Relaxed point defects in MnB2O4 (Pbcn)

Each is one defect in a periodic cell, named by the atoms that it adds and removes. Nearby atoms may have rearranged, and its site needn't be the most stable one. Unless it was free, the lattice is the bulk crystal's, which may come from another functional.

One O vacancy (B32Mn16O63), relaxed in r2SCAN+U:
111
Lattice="0 8.6303 -5.8633 0 -17.2606 0 -11.2897 0 0" pbc="T T T"
O -10.185 -9.057 -5.521
O -10.392 -5.708 -5.529
O -6.693 -3.482 -5.487
O -6.628 0.954 -5.47
O -10.4 3.142 -5.509
O -6.674 5.29 -5.526
O -6.54 -7.691 -5.45
O -10.424 -1.239 -5.439
B -8.877 -8.927 -5.286
B -9.183 -0.795 -5.262
B -7.864 1.409 -5.285
B -9.173 3.616 -5.3
B -7.885 5.814 -5.313
B -7.839 -7.442 -5.229
B -9.191 -5.234 -5.23
B -7.914 -3.016 -5.247
O -8.995 0.602 -5.163
O -8.042 2.806 -5.161
O -9.03 5.012 -5.168
O -8.006 7.201 -5.193
O -9.038 -3.83 -5.084
O -8.068 -1.618 -5.135
O -8.088 -6.05 -5.027
Mn -0.047 -7.366 -4.491
Mn -0.004 1.463 -4.458
Mn -5.749 3.651 -4.453
Mn -5.663 -9.371 -4.403
Mn -5.709 -5.071 -4.396
Mn -5.673 -0.697 -4.405
Mn -0.073 -2.866 -4.314
Mn -0.199 5.434 -4.205
O -3.357 -10.197 -3.689
O -2.321 -8.07 -3.69
O -3.322 -5.91 -3.681
O -2.339 -3.748 -3.681
O -3.302 -1.581 -3.673
O -2.417 4.903 -3.652
B -2.184 -9.457 -3.552
B -2.171 -5.136 -3.557
O -2.318 0.581 -3.648
O -3.336 2.723 -3.616
B -3.559 -11.568 -3.533
B -3.474 -7.291 -3.53
B -3.485 -2.964 -3.54
B -2.162 -0.806 -3.472
B -3.482 1.335 -3.509
B -2.222 3.523 -3.522
O -0.951 -5.612 -3.356
O -0.948 3.146 -3.379
O -4.784 -12.027 -3.327
O -0.972 -9.966 -3.333
O -4.684 -7.776 -3.278
O -4.713 -3.431 -3.332
O -4.695 0.844 -3.293
O -0.96 -1.283 -3.174
O -6.618 -9.577 -2.551
O -10.323 -7.421 -2.641
O -6.633 -0.939 -2.585
O -10.381 1.235 -2.614
O -6.617 3.353 -2.582
O -10.375 -11.746 -2.484
O -6.6 -5.264 -2.517
O -10.398 -3.115 -2.449
B -7.858 -1.42 -2.403
B -9.164 0.74 -2.406
B -7.838 2.881 -2.362
B -9.143 -12.217 -2.313
B -7.836 -10.052 -2.321
B -9.125 -7.899 -2.338
B -7.825 -5.736 -2.314
B -9.161 -3.58 -2.318
O -8.009 -2.802 -2.257
O -9.017 -0.65 -2.32
O -8.981 -13.6 -2.213
O -7.996 -11.44 -2.202
O -8.978 -9.279 -2.154
O -8.98 -4.965 -2.187
O -8.009 1.498 -2.246
O -7.984 -7.12 -2.146
Mn -11.244 -5.799 -1.559
Mn -0.039 -14.434 -1.49
Mn -5.731 -12.258 -1.473
Mn -5.701 -7.926 -1.477
Mn -5.663 -3.579 -1.483
Mn -5.685 0.667 -1.466
Mn -0.049 -10.098 -1.441
Mn -11.203 -1.363 -1.336
O -3.435 -15.692 -0.752
O -2.394 -13.543 -0.782
O -3.352 -11.371 -0.758
O -2.361 -9.214 -0.773
O -3.288 -2.763 -0.786
O -3.296 -7.025 -0.713
O -2.263 -4.877 -0.673
O -2.414 -0.58 -0.749
B -3.551 -14.301 -0.618
B -2.217 -12.163 -0.6
B -3.508 -9.989 -0.609
B -2.169 -7.833 -0.623
B -3.436 -5.638 -0.565
B -2.126 -3.485 -0.56
B -3.522 -1.397 -0.63
B -2.279 0.801 -0.648
O -1.063 -15.974 -0.475
O -4.751 -13.8 -0.367
O -4.724 -9.508 -0.368
O -0.925 -7.399 -0.437
O -4.767 -0.986 -0.414
O -0.999 -11.702 -0.337
O -4.653 -5.146 -0.345
O -0.942 -2.948 -0.242
